Relaxed structures from a DFT study of the 180° domain wall on (100) in tetragonal Pb0.500Sr0.500TiO3

They can include metastable forms and reference structures, such as a clean host or a free molecule. Learned potentials proposed many of the starting structures, and made any amorphous part.

The alloy with the wall at one place (108 O, 18 Pb, 18 Sr and 36 Ti atoms), relaxed in r2SCAN+rVV10:
180
Lattice="7.9631 0 0 0 7.799 0.0001 0.0005 0.0004 35.0836" pbc="T T T"
Pb 0.103 0.028 0
Sr 3.961 0.021 0.006
O 5.926 2 0.005
Pb 3.979 3.928 0.009
Sr 7.961 3.92 0.022
O 5.923 5.828 0.004
O 2.074 0.015 1.926
O 0.016 1.946 1.933
Ti 5.865 1.967 1.932
O 1.994 3.915 1.921
O 0.015 5.883 1.933
Ti 5.867 5.876 1.932
O 5.908 0.016 1.958
Ti 1.895 1.977 1.98
O 3.999 1.993 1.962
O 6.018 3.916 1.994
O 4 5.838 1.961
Ti 1.893 5.872 1.979
Sr 3.872 0.02 3.896
Pb 7.752 0.029 3.904
O 5.987 1.95 3.9
O 2.066 1.962 3.897
Sr 3.872 3.92 3.897
Pb 7.736 3.924 3.908
O 2.068 5.867 3.898
O 5.986 5.879 3.9
O 6.006 0.017 5.845
O 4.012 1.91 5.828
Ti 1.866 1.963 5.834
O 5.989 3.916 5.806
Ti 1.866 5.879 5.833
O 4.012 5.923 5.83
O 2.015 0.016 5.875
O 0.029 1.953 5.856
Ti 5.833 1.959 5.869
O 2.096 3.916 5.854
O 0.029 5.878 5.858
Ti 5.833 5.881 5.867
Sr 3.861 0.02 7.81
Sr 7.877 0.02 7.784
O 2.053 1.942 7.8
O 6.016 1.941 7.794
Pb 3.685 3.921 7.804
Pb 7.688 3.922 7.809
O 2.053 5.889 7.8
O 6.018 5.89 7.794
O 2.049 0.017 9.736
O 5.98 0.017 9.728
O 0.03 1.882 9.734
Ti 1.85 1.971 9.744
O 0.029 5.95 9.733
Ti 1.851 5.868 9.745
Ti 5.837 1.947 9.757
O 4.015 1.989 9.759
O 2.033 3.916 9.752
O 6.068 3.916 9.754
O 4.015 5.843 9.757
Ti 5.837 5.893 9.756
Pb 3.721 0.023 11.706
Sr 7.839 0.02 11.699
O 2.033 1.919 11.697
O 6.035 2.003 11.695
Sr 3.842 3.919 11.7
Pb 7.704 3.92 11.703
O 6.036 5.828 11.695
O 2.032 5.911 11.697
O 4.013 1.996 13.641
O 2.028 3.916 13.641
O 6.066 3.916 13.636
O 4.013 5.836 13.643
O 2.056 0.016 13.655
O 5.97 0.017 13.659
O 0.027 1.875 13.653
Ti 5.838 1.947 13.654
Ti 1.847 1.974 13.652
Ti 1.848 5.868 13.651
Ti 5.838 5.894 13.653
O 0.027 5.957 13.654
Sr 3.874 0.022 15.595
Sr 7.87 0.022 15.618
O 2.037 1.933 15.596
O 6.015 1.937 15.595
Pb 3.711 3.926 15.594
Pb 7.673 3.927 15.611
O 2.038 5.894 15.595
O 6.017 5.891 15.595
O 2.006 0.015 17.535
O 5.962 0.015 17.538
Ti 1.88 1.972 17.549
O 0.017 5.884 17.549
O 0.018 1.939 17.551
O 3.997 1.928 17.553
Ti 5.845 1.961 17.551
O 2.061 3.914 17.555
O 5.988 3.914 17.55
Ti 1.883 5.885 17.553
O 3.996 5.905 17.552
Ti 5.846 5.891 17.554
Sr 3.956 0.024 19.508
Pb 0.015 0.051 19.519
O 2.006 1.949 19.49
O 5.898 1.972 19.495
Sr 3.951 3.923 19.485
Pb 7.909 3.952 19.485
O 5.9 5.847 19.494
O 2.006 5.869 19.49
O 1.909 0.015 21.427
O 5.863 0.014 21.427
Ti 2.063 1.991 21.444
O 3.913 1.991 21.436
Ti 6.027 1.988 21.437
O 7.892 2.002 21.432
O 1.959 3.915 21.442
O 3.913 5.841 21.434
O 7.891 5.821 21.429
Ti 2.063 5.862 21.447
Ti 6.027 5.871 21.441
O 5.886 3.915 21.453
Pb 0.224 0.029 23.395
Pb 4.198 0.029 23.395
O 1.89 1.997 23.387
O 5.878 1.989 23.39
Sr 0.044 3.923 23.389
Sr 4.03 3.922 23.397
O 1.891 5.832 23.387
O 5.881 5.837 23.39
O 1.902 0.017 25.342
Ti 2.075 1.975 25.345
O 3.902 1.972 25.329
Ti 6.058 1.971 25.339
O 7.885 1.954 25.336
O 1.888 3.916 25.322
O 5.886 3.916 25.319
Ti 2.075 5.868 25.342
O 3.902 5.86 25.332
Ti 6.058 5.872 25.337
O 7.885 5.878 25.339
O 5.871 0.017 25.357
Sr 0.062 0.02 27.291
Sr 4.031 0.02 27.278
O 1.897 1.93 27.286
O 5.868 1.948 27.286
Pb 0.224 3.923 27.302
Pb 4.225 3.922 27.295
O 1.897 5.902 27.286
O 5.868 5.884 27.286
O 1.878 0.018 29.232
O 5.922 0.018 29.211
O 3.905 1.878 29.24
Ti 6.06 1.944 29.238
Ti 2.084 1.971 29.24
O 7.884 1.991 29.23
O 1.901 3.917 29.235
O 7.884 5.843 29.229
Ti 2.084 5.867 29.241
Ti 6.06 5.893 29.238
O 3.905 5.956 29.239
O 5.839 3.917 29.251
Pb 0.212 0.021 31.19
Sr 4.061 0.019 31.192
O 1.888 1.925 31.185
O 5.88 1.996 31.185
Sr 0.08 3.918 31.184
Pb 4.2 3.919 31.198
O 5.879 5.837 31.185
O 1.889 5.909 31.184
O 1.864 0.017 33.138
O 3.91 1.879 33.135
Ti 2.071 1.989 33.144
Ti 6.051 1.954 33.141
O 7.891 2.058 33.15
O 1.943 3.917 33.139
O 5.851 3.917 33.116
O 7.891 5.776 33.149
Ti 2.069 5.851 33.144
Ti 6.053 5.887 33.141
O 3.91 5.955 33.135
O 5.921 0.018 33.152
O 1.961 1.945 35.079
O 1.965 5.883 35.08

The alloy with the wall at one place (108 O, 18 Pb, 18 Sr and 36 Ti atoms), relaxed in r2SCAN+rVV10:
180
Lattice="7.9631 0 0 0 7.799 0.0005 0.0002 0.0021 35.0784" pbc="T T T"
Sr 3.961 0.041 0.015
Pb 7.908 0.152 0.023
O 2.013 1.949 0.005
O 5.907 1.909 -0.001
Pb 7.96 4.055 0
O 2.003 5.803 0.001
O 0.018 1.96 1.948
Ti 1.895 2.021 1.941
O 3.997 1.993 1.949
Ti 5.856 2.018 1.948
O 5.965 3.899 1.938
O 0.022 5.808 1.941
O 3.999 5.815 1.929
O 2.064 7.796 1.923
O 2.012 3.898 1.982
Ti 1.888 5.908 1.957
Ti 5.849 5.89 1.963
O 5.982 7.797 1.95
Pb 3.729 0.071 3.906
Pb 7.703 0.078 3.901
O 2.034 1.947 3.898
O 6.025 1.99 3.896
Sr 3.887 3.939 3.906
Sr 7.872 3.939 3.898
O 2.035 5.836 3.898
O 6.006 5.793 3.896
O 6.012 0.005 5.835
O 0.027 1.944 5.836
O 4.01 1.957 5.828
O 2.029 3.904 5.804
O 6.021 3.904 5.848
O 0.028 5.861 5.849
Ti 1.857 5.888 5.839
Ti 5.84 5.887 5.844
O 2.036 0.005 5.89
Ti 1.858 1.989 5.856
Ti 5.841 1.992 5.862
O 4.01 5.852 5.855
Sr 3.883 0.027 7.787
Sr 7.855 0.03 7.799
O 6.009 1.894 7.794
O 2.043 1.959 7.793
Pb 3.694 3.95 7.805
Pb 7.697 3.956 7.81
O 2.042 5.839 7.795
O 6.024 5.903 7.794
O 1.986 0.007 9.683
O 0.03 1.98 9.744
Ti 1.858 1.958 9.749
Ti 5.826 1.987 9.744
O 6.009 3.906 9.723
O 0.027 5.829 9.737
Ti 1.854 5.909 9.749
O 4.007 5.945 9.742
O 6.035 0.006 9.761
O 4.008 1.866 9.751
O 2.071 3.905 9.793
Ti 5.837 5.882 9.753
Sr 3.866 0.032 11.704
Pb 7.713 0.068 11.698
O 2.025 1.93 11.691
O 6.029 1.93 11.692
Sr 7.841 3.932 11.692
Pb 3.726 3.963 11.708
O 2.044 5.861 11.692
O 6.012 5.862 11.69
O 3.995 1.913 13.642
Ti 1.881 1.99 13.641
O 1.995 3.898 13.567
O 4 5.881 13.644
Ti 5.864 5.885 13.648
O 5.983 7.799 13.616
O 2.038 0.001 13.702
O 0.02 1.982 13.654
Ti 5.839 2.022 13.65
O 6.019 3.902 13.664
O 0.015 5.809 13.653
Ti 1.857 5.922 13.65
Sr 3.964 0.055 15.594
Pb 7.848 0.136 15.593
O 5.971 1.893 15.582
O 1.955 2.012 15.596
Pb 3.955 4.033 15.6
Sr 7.921 3.952 15.605
O 1.996 5.748 15.59
O 5.922 5.861 15.589
O 1.982 0.001 17.485
O 7.897 1.942 17.522
Ti 2.057 2.006 17.519
O 3.918 1.953 17.548
O 5.899 3.896 17.494
O 3.911 5.843 17.54
O 7.902 5.834 17.523
Ti 2.036 5.914 17.523
O 5.859 7.795 17.537
Ti 6.006 2.02 17.571
O 1.924 3.899 17.637
Ti 6.028 5.918 17.562
Sr 4.038 0.033 19.486
Pb 0.149 0.106 19.495
O 1.935 1.869 19.487
O 5.847 1.959 19.485
Sr 4.036 3.94 19.487
Pb 0.163 3.987 19.497
O 5.845 5.831 19.485
O 1.933 5.908 19.486
O 1.928 3.908 21.349
O 5.895 0.006 21.448
O 3.903 1.909 21.417
O 7.884 1.934 21.431
Ti 6.045 1.987 21.427
O 3.902 5.913 21.419
Ti 6.045 5.9 21.416
O 7.886 5.865 21.446
O 1.915 0.009 21.481
Ti 2.082 1.974 21.455
O 5.823 3.904 21.454
Ti 2.077 5.899 21.451
Sr 0.037 0.028 23.372
Sr 4.049 0.026 23.396
O 5.869 1.918 23.386
O 1.893 1.966 23.379
Pb 0.223 3.939 23.399
Pb 4.223 3.938 23.393
O 1.894 5.845 23.381
O 5.859 5.89 23.387
O 1.938 0.012 25.287
O 5.861 0.011 25.332
O 7.884 1.874 25.326
Ti 2.075 1.952 25.343
O 3.898 1.988 25.344
Ti 6.063 1.975 25.329
O 5.884 3.911 25.331
O 3.898 5.833 25.343
Ti 2.076 5.895 25.344
Ti 6.061 5.874 25.332
O 7.884 5.948 25.316
O 1.842 3.911 25.362
Sr 0.072 0.024 27.286
Pb 4.192 0.036 27.294
O 5.877 1.917 27.283
O 1.88 1.982 27.28
Pb 0.208 3.92 27.292
Sr 4.071 3.92 27.287
O 1.872 5.837 27.281
O 5.886 5.899 27.283
O 1.94 0.011 29.25
O 5.861 0.01 29.239
O 7.886 1.872 29.235
Ti 2.074 1.955 29.242
O 3.9 1.986 29.225
Ti 6.066 1.984 29.241
O 1.853 3.91 29.212
O 5.883 3.91 29.228
O 3.901 5.833 29.228
Ti 2.075 5.904 29.236
Ti 6.063 5.874 29.235
O 7.887 5.948 29.248
Sr 0.042 0.035 31.204
Sr 4.038 0.036 31.18
O 1.902 1.922 31.181
O 5.88 1.921 31.182
Pb 0.235 3.959 31.2
Pb 4.196 3.954 31.178
O 1.901 5.878 31.18
O 5.867 5.878 31.18
O 1.946 0.004 33.129
O 5.914 0.003 33.112
O 3.918 1.913 33.144
O 7.896 1.924 33.139
Ti 2.07 1.99 33.132
Ti 6.031 2.006 33.129
O 1.939 3.902 33.126
O 5.845 3.901 33.142
Ti 2.064 5.916 33.144
O 3.92 5.905 33.144
Ti 6.025 5.919 33.144
O 7.899 5.855 33.12
Sr 3.963 3.943 35.071
O 5.917 5.845 35.074

The alloy with the wall at one place (108 O, 18 Pb, 18 Sr and 36 Ti atoms), relaxed in r2SCAN+rVV10:
180
Lattice="7.9631 0 0 0 7.799 0 0.0002 0.0042 35.0784" pbc="T T T"
Sr 3.959 0.046 0.014
Pb 7.925 0.17 0.011
O 5.896 1.901 0.002
O 1.997 1.953 0.008
Pb 7.962 4.086 -0.003
O 1.989 5.781 0.003
O 5.908 5.835 -0.002
Ti 1.906 2.036 1.937
Ti 5.866 2.032 1.941
O 5.944 3.892 1.941
O 0.011 5.795 1.942
O 3.987 5.816 1.928
O 2.042 7.789 1.911
O 0.004 1.948 1.968
O 3.981 1.977 1.959
O 2.007 3.891 1.994
Ti 1.89 5.922 1.96
Ti 5.85 5.911 1.96
O 5.962 7.79 1.954
Pb 3.782 0.138 3.899
Pb 7.767 0.156 3.892
O 2.015 1.916 3.896
O 6 1.969 3.895
Sr 3.902 3.96 3.908
Sr 7.885 3.961 3.9
O 2.009 5.823 3.9
O 5.977 5.769 3.901
O 0.002 1.913 5.814
O 3.983 1.96 5.821
O 1.952 3.891 5.794
Ti 1.898 5.924 5.824
Ti 5.883 5.924 5.818
O 5.97 7.79 5.844
Ti 1.89 2.028 5.868
Ti 5.873 2.026 5.872
O 5.977 3.892 5.851
O 3.982 5.811 5.876
O -0.001 5.852 5.875
O 2.029 7.789 5.891
Sr 3.959 0.057 7.779
Sr 7.949 0.061 7.789
O 1.942 1.916 7.791
O 5.933 1.874 7.79
Pb 0.023 4.042 7.803
Pb 4.029 4.05 7.798
O 1.948 5.823 7.796
O 5.92 5.866 7.797
O 3.902 1.87 9.74
Ti 2.068 2.012 9.726
Ti 6.039 1.984 9.734
O 5.857 3.898 9.734
O 7.89 5.816 9.713
Ti 2.049 5.898 9.745
O 3.908 5.926 9.724
Ti 6.032 5.925 9.748
O 1.878 7.795 9.709
O 5.915 7.799 9.747
O 7.883 1.974 9.752
O 1.918 3.9 9.777
Sr 4.05 0.035 11.686
Pb 0.199 0.061 11.693
O 1.886 1.877 11.694
O 5.869 2.001 11.692
Sr 0.064 3.928 11.681
Pb 4.192 3.931 11.696
O 5.872 5.796 11.688
O 1.887 5.917 11.692
O 5.912 0.008 13.633
O 3.893 1.853 13.636
Ti 6.053 1.946 13.645
Ti 2.078 2.003 13.634
O 7.876 2.058 13.641
O 1.922 3.908 13.618
O 5.817 3.907 13.643
Ti 2.074 5.849 13.634
O 3.892 5.964 13.627
O 1.831 0.006 13.672
O 7.876 5.754 13.651
Ti 6.061 5.898 13.651
Pb 0.195 0.026 15.583
Sr 4.064 0.018 15.59
O 1.885 1.934 15.595
O 5.861 1.995 15.586
Sr 0.06 3.917 15.602
Pb 4.216 3.921 15.594
O 5.852 5.819 15.585
O 1.894 5.878 15.596
O 1.893 0.01 17.539
O 5.868 0.009 17.526
Ti 2.079 1.98 17.523
O 7.881 2.01 17.528
O 5.828 3.908 17.514
O 7.88 5.806 17.525
Ti 2.078 5.855 17.52
O 3.896 1.912 17.559
Ti 6.049 1.954 17.563
O 1.932 3.909 17.594
O 3.896 5.908 17.564
Ti 6.05 5.887 17.566
Pb 0.192 0.027 19.487
Sr 4.052 0.016 19.492
O 1.914 1.932 19.489
O 5.841 1.962 19.489
Pb 0.174 3.925 19.492
Sr 4.06 3.915 19.487
O 1.91 5.882 19.49
O 5.844 5.853 19.489
O 1.915 0.011 21.438
O 3.898 1.915 21.416
Ti 6.049 1.96 21.416
O 1.916 3.91 21.391
O 3.898 5.906 21.415
Ti 6.048 5.88 21.417
O 5.882 0.009 21.467
O 7.882 1.939 21.454
Ti 2.079 1.958 21.459
O 5.824 3.909 21.453
Ti 2.079 5.876 21.454
O 7.882 5.878 21.459
Sr 0.035 0.017 23.372
Sr 4.048 0.017 23.397
O 1.898 1.936 23.383
O 5.856 1.934 23.392
Pb 0.218 3.921 23.392
Pb 4.229 3.918 23.386
O 1.898 5.882 23.384
O 5.852 5.883 23.391
O 1.928 0.011 25.318
O 5.862 0.011 25.327
Ti 2.072 1.945 25.344
O 7.881 1.878 25.321
Ti 6.059 1.969 25.327
O 1.842 3.911 25.345
O 5.877 3.91 25.345
Ti 2.073 5.889 25.342
Ti 6.058 5.866 25.33
O 7.881 5.943 25.318
O 3.895 1.981 25.354
O 3.895 5.839 25.353
Sr 0.068 0.021 27.284
Pb 4.187 0.031 27.288
O 5.879 1.908 27.287
O 1.872 2 27.284
Pb 0.203 3.918 27.287
Sr 4.068 3.917 27.285
O 1.868 5.816 27.285
O 5.884 5.906 27.288
O 1.936 0.009 29.236
O 7.881 1.869 29.243
Ti 2.068 1.954 29.242
O 3.894 1.988 29.224
Ti 6.062 1.98 29.239
O 1.844 3.908 29.234
O 5.88 3.909 29.226
O 3.896 5.829 29.23
Ti 2.07 5.902 29.234
Ti 6.057 5.874 29.233
O 5.855 0.008 29.251
O 7.882 5.947 29.255
Sr 0.034 0.036 31.203
Sr 4.032 0.036 31.178
O 1.901 1.902 31.185
O 5.87 1.926 31.185
Pb 0.224 3.964 31.195
Pb 4.192 3.953 31.172
O 1.896 5.892 31.184
O 5.861 5.87 31.184
O 7.888 1.921 33.14
Ti 2.065 1.996 33.125
Ti 6.025 2.011 33.128
O 1.938 3.899 33.115
O 5.833 3.898 33.147
O 7.892 5.847 33.125
Ti 2.059 5.919 33.141
O 3.913 5.91 33.15
Ti 6.016 5.923 33.143
O 5.91 7.799 33.109
O 3.91 1.906 33.151
O 1.931 7.801 33.151
Sr 3.962 3.953 35.072

The alloy with the wall at one place (108 O, 18 Pb, 18 Sr and 36 Ti atoms), relaxed in r2SCAN+rVV10:
180
Lattice="7.9631 0 0 0 7.799 0 0.0002 0.0042 35.0784" pbc="T T T"
Sr 3.964 0.044 0.017
Pb 7.917 0.153 0.025
O 2.017 1.934 0.005
O 5.911 1.932 0
Pb 0.002 4.055 0.003
O 2.012 5.826 0.001
O 5.917 5.827 -0.003
O 2.054 0.001 1.942
O 6 0.002 1.93
O 0.023 1.979 1.948
Ti 1.899 2.024 1.943
O 4.001 1.983 1.948
Ti 5.86 2.019 1.948
O 0.027 5.798 1.938
O 4.003 5.833 1.934
O 2.032 3.902 1.956
O 5.955 3.903 1.961
Ti 1.893 5.908 1.96
Ti 5.854 5.894 1.962
Pb 3.732 0.07 3.908
Pb 7.704 0.073 3.905
O 2.041 1.978 3.897
O 6.027 1.974 3.896
Sr 3.892 3.94 3.906
Sr 7.875 3.941 3.898
O 2.035 5.816 3.897
O 6.017 5.82 3.896
O 0.031 1.946 5.834
O 4.014 1.963 5.832
O 2.033 3.909 5.83
O 6.027 3.909 5.827
O 0.033 5.87 5.849
Ti 1.86 5.887 5.842
O 4.016 5.856 5.849
Ti 5.844 5.885 5.845
O 2.045 0.01 5.861
O 6.015 0.01 5.855
Ti 1.861 1.987 5.855
Ti 5.845 1.992 5.86
Sr 3.886 0.025 7.785
Sr 7.857 0.026 7.8
O 2.044 1.936 7.792
O 6.021 1.923 7.793
Pb 3.694 3.942 7.806
Pb 7.698 3.944 7.813
O 2.047 5.879 7.794
O 6.027 5.89 7.795
O 1.998 0.014 9.722
O 6.04 0.013 9.738
Ti 1.857 1.948 9.748
O 4.015 1.875 9.742
O 0.035 1.988 9.742
Ti 5.832 1.976 9.746
O 6.019 3.913 9.744
O 0.034 5.837 9.737
Ti 5.835 5.871 9.748
O 4.013 5.952 9.738
O 2.079 3.913 9.753
Ti 1.858 5.899 9.75
Sr 3.855 0.02 11.698
Pb 7.695 0.024 11.706
O 6.027 1.918 11.694
O 2.047 2 11.692
Pb 3.708 3.918 11.706
Sr 7.835 3.918 11.69
O 2.049 5.828 11.691
O 6.025 5.908 11.694
O 6.077 0.015 13.646
O 4.016 1.861 13.645
Ti 5.832 1.997 13.649
O 0.034 2.071 13.643
O 2.096 3.915 13.626
O 5.984 3.915 13.644
O 0.034 5.759 13.643
Ti 5.833 5.84 13.649
O 4.016 5.97 13.646
O 1.999 0.016 13.651
Ti 1.85 1.942 13.652
Ti 1.849 5.893 13.652
Sr 3.858 0.019 15.602
Pb 7.696 0.021 15.601
O 6.024 1.919 15.593
O 2.036 2.021 15.591
Pb 3.716 3.919 15.603
Sr 7.841 3.918 15.612
O 2.037 5.808 15.591
O 6.024 5.908 15.593
O 2.015 0.015 17.528
O 6.016 0.015 17.547
O 4 1.909 17.549
O 5.944 3.914 17.549
O 4 5.923 17.548
Ti 5.844 5.854 17.55
O 0.021 2.026 17.552
Ti 1.878 1.958 17.558
Ti 5.843 1.987 17.551
O 2.072 3.914 17.554
O 0.021 5.8 17.553
Ti 1.877 5.889 17.556
Sr 3.955 0.021 19.496
Pb 7.881 0.039 19.493
O 2.013 1.954 19.488
O 5.904 1.952 19.492
Sr 3.949 3.92 19.499
Pb 7.957 3.936 19.511
O 2.014 5.869 19.489
O 5.902 5.869 19.492
O 5.881 0.014 21.437
O 7.892 1.914 21.426
Ti 2.064 1.958 21.442
O 3.914 1.951 21.432
Ti 6.026 1.971 21.445
O 1.901 3.915 21.414
O 5.873 3.913 21.428
Ti 2.062 5.885 21.439
O 3.914 5.88 21.435
Ti 6.025 5.882 21.443
O 7.893 5.912 21.427
O 1.972 0.015 21.464
Sr 0.044 0.021 23.375
Sr 4.036 0.021 23.397
O 5.88 1.923 23.386
O 1.89 1.952 23.387
Pb 0.24 3.923 23.394
Pb 4.196 3.925 23.404
O 1.889 5.876 23.387
O 5.878 5.902 23.386
O 1.942 0.016 25.309
O 5.861 0.015 25.335
Ti 2.076 1.948 25.342
O 7.886 1.877 25.334
O 3.901 1.996 25.333
Ti 6.066 1.974 25.34
O 1.848 3.916 25.349
O 5.884 3.915 25.33
O 3.901 5.834 25.331
Ti 2.077 5.895 25.34
Ti 6.065 5.87 25.341
O 7.887 5.955 25.333
Sr 0.079 0.025 27.29
Pb 4.195 0.034 27.296
O 5.874 1.926 27.284
O 1.889 1.995 27.283
Pb 0.214 3.922 27.295
Sr 4.071 3.922 27.29
O 1.886 5.831 27.284
O 5.878 5.898 27.284
O 5.863 0.013 29.229
O 7.889 1.875 29.233
Ti 2.078 1.958 29.244
O 3.904 1.99 29.231
Ti 6.069 1.985 29.246
O 1.854 3.913 29.218
O 5.887 3.913 29.236
O 3.905 5.836 29.237
Ti 2.079 5.904 29.237
Ti 6.066 5.877 29.24
O 7.89 5.952 29.242
O 1.944 0.014 29.252
Sr 0.047 0.038 31.205
Sr 4.04 0.039 31.183
O 1.903 1.932 31.183
O 5.888 1.911 31.183
Pb 0.239 3.961 31.203
Pb 4.197 3.958 31.183
O 1.899 5.874 31.181
O 5.878 5.895 31.181
O 1.964 0.008 33.116
O 5.904 0.006 33.131
O 3.922 1.929 33.143
O 7.9 1.915 33.142
Ti 2.074 1.992 33.134
Ti 6.036 2.008 33.132
O 1.933 3.905 33.139
O 5.86 3.904 33.128
Ti 2.068 5.92 33.146
O 3.925 5.895 33.139
Ti 6.03 5.922 33.147
O 7.903 5.871 33.127
Sr 3.967 3.948 35.072

The alloy with the wall at one place (108 O, 18 Pb, 18 Sr and 36 Ti atoms), relaxed in r2SCAN+rVV10:
180
Lattice="7.9631 0 0 0 7.799 0 0.0002 0.0042 35.0784" pbc="T T T"
Sr 3.961 0.043 0.016
Pb 7.923 0.142 0.017
O 2.018 1.885 0.003
O 5.906 1.983 0
O 5.914 5.78 -0.002
O 2.015 5.879 -0.001
O 6.021 0.001 1.895
O 0.021 2.006 1.943
Ti 1.897 2.022 1.94
Ti 5.859 2.018 1.942
O 2.06 3.901 1.91
O 0.025 5.775 1.935
O 4.003 5.859 1.937
O 2.027 0.001 1.983
O 4 1.954 1.951
O 5.925 3.903 2.004
Ti 1.889 5.903 1.957
Ti 5.854 5.89 1.954
Pb 3.733 0.07 3.897
Pb 7.705 0.067 3.897
O 6.029 1.945 3.897
O 2.036 2.013 3.896
Sr 3.893 3.938 3.903
Sr 7.87 3.937 3.897
O 2.027 5.781 3.896
O 6.023 5.85 3.896
O 2.043 0.01 5.838
O 0.031 1.948 5.838
O 4.014 1.963 5.83
O 6.025 3.908 5.809
Ti 1.861 5.884 5.837
O 4.015 5.855 5.843
Ti 5.844 5.886 5.841
O 6.015 0.01 5.875
Ti 1.861 1.985 5.851
Ti 5.845 1.986 5.854
O 2.035 3.909 5.857
O 0.033 5.867 5.855
Sr 3.888 0.024 7.782
Sr 7.857 0.025 7.799
O 2.047 1.919 7.792
O 6.018 1.931 7.795
Pb 3.694 3.94 7.798
Pb 7.699 3.942 7.806
O 2.053 5.895 7.794
O 6.022 5.882 7.797
O 2.004 0.014 9.733
O 6.037 0.013 9.744
Ti 1.858 1.946 9.745
O 4.016 1.878 9.748
O 0.035 1.983 9.737
Ti 5.834 1.978 9.742
O 2.077 3.913 9.744
O 6.025 3.913 9.747
O 0.035 5.841 9.731
Ti 1.859 5.899 9.745
O 4.015 5.948 9.745
Ti 5.836 5.867 9.744
Sr 3.854 0.019 11.693
Pb 7.7 0.023 11.699
O 6.036 1.93 11.697
O 2.042 2.006 11.693
Pb 3.707 3.918 11.699
Sr 7.84 3.918 11.689
O 2.042 5.82 11.692
O 6.036 5.895 11.697
O 6.088 0.015 13.626
O 4.019 1.854 13.635
Ti 5.833 1.994 13.64
O 2.1 3.915 13.629
Ti 5.833 5.842 13.64
O 4.019 5.976 13.635
O 1.994 0.015 13.653
Ti 1.853 1.943 13.654
O 0.036 2.071 13.657
O 5.987 3.914 13.67
O 0.036 5.757 13.657
Ti 1.852 5.892 13.653
Sr 3.85 0.019 15.597
Pb 7.714 0.022 15.586
O 6.015 1.878 15.6
O 2.054 2.021 15.591
Pb 3.698 3.919 15.607
Sr 7.849 3.918 15.61
O 2.054 5.805 15.591
O 6.014 5.949 15.6
O 2.046 0.013 17.507
O 0.03 2.01 17.533
Ti 5.833 1.989 17.535
O 2.081 3.913 17.547
O 5.984 3.914 17.512
O 0.031 5.813 17.535
Ti 5.833 5.856 17.535
O 6.008 0.014 17.626
O 4.013 1.921 17.569
Ti 1.863 1.955 17.571
Ti 1.861 5.894 17.566
O 4.013 5.909 17.568
Sr 3.88 0.026 19.503
Pb 7.717 0.049 19.502
O 2.066 1.93 19.497
O 5.993 2.033 19.493
Sr 3.859 3.922 19.498
Pb 7.744 3.935 19.497
O 5.987 5.783 19.494
O 2.068 5.889 19.498
O 5.936 0.011 21.324
Ti 1.884 1.977 21.422
O 4.003 1.975 21.431
O 2.002 3.908 21.429
O 4 5.847 21.438
Ti 1.889 5.905 21.412
O 2.073 0.009 21.519
O 0.018 1.9 21.459
Ti 5.856 1.984 21.483
O 6.006 3.912 21.499
O 0.017 5.916 21.472
Ti 5.859 5.88 21.475
Sr 3.956 0.033 23.407
Sr 7.951 0.033 23.385
O 5.939 1.811 23.387
O 1.973 1.986 23.396
Pb 0.071 3.96 23.391
Pb 3.897 3.952 23.387
O 1.974 5.818 23.397
O 5.935 6 23.385
O 1.901 0.012 25.273
O 3.916 1.948 25.34
O 7.897 1.932 25.327
Ti 2.061 1.959 25.338
Ti 6.048 2.001 25.334
O 5.88 3.912 25.262
Ti 2.061 5.908 25.344
O 3.917 5.871 25.333
Ti 6.042 5.874 25.344
O 7.899 5.89 25.314
O 5.925 0.009 25.425
O 1.938 3.911 25.402
Sr 0.06 0.032 27.283
Pb 4.192 0.054 27.284
O 1.895 1.94 27.289
O 5.875 1.99 27.284
Pb 0.202 3.93 27.291
Sr 4.058 3.926 27.286
O 5.891 5.824 27.284
O 1.882 5.878 27.288
O 5.874 0.012 29.166
O 7.89 1.88 29.227
Ti 2.077 1.96 29.235
O 3.907 1.987 29.235
Ti 6.069 1.99 29.244
O 1.864 3.913 29.174
O 3.908 5.836 29.237
Ti 2.079 5.908 29.233
Ti 6.065 5.879 29.236
O 7.892 5.947 29.241
O 1.946 0.013 29.308
O 5.892 3.913 29.29
Sr 0.053 0.038 31.199
Sr 4.035 0.039 31.178
O 5.899 1.855 31.182
O 1.894 1.983 31.184
Pb 0.237 3.957 31.192
Pb 4.186 3.963 31.181
O 1.899 5.824 31.182
O 5.881 5.949 31.181
O 1.996 0.008 33.062
O 7.899 1.887 33.147
Ti 2.071 1.993 33.13
O 3.922 1.96 33.137
Ti 6.035 2.004 33.124
O 5.892 3.904 33.08
Ti 2.067 5.917 33.144
O 3.925 5.863 33.134
Ti 6.028 5.924 33.14
O 7.902 5.904 33.131
O 5.87 0.006 33.187
O 1.905 3.906 33.188
Sr 3.965 3.946 35.066
Pb 7.955 4.046 35.071
